Relaxed structures: W(110) on LiTaO3(11−20) (lithium niobate structure)

The metal film is strained to fit the substrate, and the learned potential PET-MAD placed it. DFT then relaxed the substrate's upper half and the film's two nearest planes, with the rest of the film rigid.

The substrate's slab alone (8 Li, 24 O and 8 Ta atoms), relaxed in r2SCAN+rVV10:
40
Lattice="0.4814 5.4349 0 -7.4793 0 0 0 0 29.9443" pbc="T T F"
Li -6.221 3.917 5.5
O -5.466 0.146 5.868
O -7.205 2.365 6.185
O -0.092 4.885 6.548
Ta -6.665 0.72 7.097
O -2.742 3.482 7.128
Li -3.553 5.169 7.16
Ta -0.966 3.341 7.436
O -0.912 1.531 8.319
O -5.316 4.712 8.332
Li -4.297 3.025 8.436
O -5.748 1.802 8.541
O -0.644 4.174 9.078
O -3.409 0.478 9.152
Ta -5.335 0.293 9.916
Ta -1.669 0.529 9.919
Li -7.16 2.681 9.97
O -7.137 0.518 10.551
O -1.796 2.179 10.812
O -4.468 4.113 10.841
O -4.641 1.374 11.457
O -1.584 4.935 11.55
O -6.898 3.173 11.829
Li -0.007 0.014 12.375
Ta -5.063 2.948 12.414
Ta -1.338 3.247 12.511
Li -3.33 5.312 12.454
O -3.183 3.287 13.079
O -1.065 1.427 13.314
O -5.361 4.856 13.27
O -5.444 2.092 14.073
O -0.672 4.166 14.068
O -3.49 0.193 14.789
Ta -5.45 0.127 14.932
Ta -1.538 0.706 14.957
Li -6.726 3.08 15.221
Li -3.496 3.08 15.203
O -7.194 0.695 15.648
O -2.017 2.166 15.862
O -5.02 4.032 15.895

The substrate's slab alone (8 Li, 24 O and 8 Ta atoms), relaxed in r2SCAN+rVV10:
40
Lattice="0.4814 5.4349 0 -7.4793 0 0 0 0 29.9443" pbc="T T F"
Li -6.221 3.917 5.5
O -5.466 0.146 5.868
O -7.205 2.365 6.185
O -0.092 4.885 6.548
Ta -6.665 0.72 7.097
O -2.742 3.482 7.128
Li -3.553 5.169 7.16
Ta -0.966 3.341 7.436
O -0.912 1.531 8.319
O -5.316 4.712 8.332
Li -4.297 3.025 8.436
O -5.748 1.802 8.541
O -0.644 4.174 9.078
O -3.409 0.478 9.152
Ta -5.335 0.293 9.916
Ta -1.669 0.529 9.919
Li -7.16 2.681 9.97
O -7.137 0.518 10.551
O -1.796 2.179 10.812
O -4.467 4.167 10.91
O -4.682 1.414 11.465
O -1.635 4.931 11.518
O -6.883 3.254 11.838
Li -3.416 5.263 12.311
Li -6.911 5.401 12.387
Ta -5.092 2.931 12.514
Ta -1.356 3.245 12.47
O -3.166 3.2 13.117
O -0.908 1.45 13.286
O -5.216 4.856 13.346
O -0.74 4.259 13.993
O -5.589 2.127 14.15
O -3.374 0.661 14.922
Ta -1.408 0.734 14.926
Ta -5.326 0.122 15.025
Li -7.158 3.187 15.246
Li -3.24 2.835 15.277
O -7.146 0.234 15.698
O -1.404 2.306 15.828
O -4.432 4.094 15.952

The strained film alone (24 W atoms), relaxed in r2SCAN+rVV10:
24
Lattice="0.4814 5.4349 0 -7.4793 0 0 0 0 29.9443" pbc="T T F"
W -3.235 0.236 17.937
W -0.662 1.141 17.937
W -5.568 2.047 17.937
W -2.995 2.953 17.937
W -0.421 3.859 17.937
W -5.327 4.765 17.937
W -6.974 0.236 20.137
W -4.401 1.142 20.137
W -1.827 2.047 20.137
W -6.733 2.953 20.137
W -4.16 3.859 20.137
W -1.587 4.765 20.137
W -3.233 0.237 22.413
W -0.66 1.143 22.413
W -5.566 2.049 22.413
W -2.992 2.955 22.413
W -0.419 3.86 22.413
W -5.325 4.766 22.413
W -6.973 0.237 24.648
W -4.399 1.143 24.648
W -1.826 2.049 24.648
W -6.732 2.955 24.648
W -4.159 3.86 24.648
W -1.585 4.766 24.648
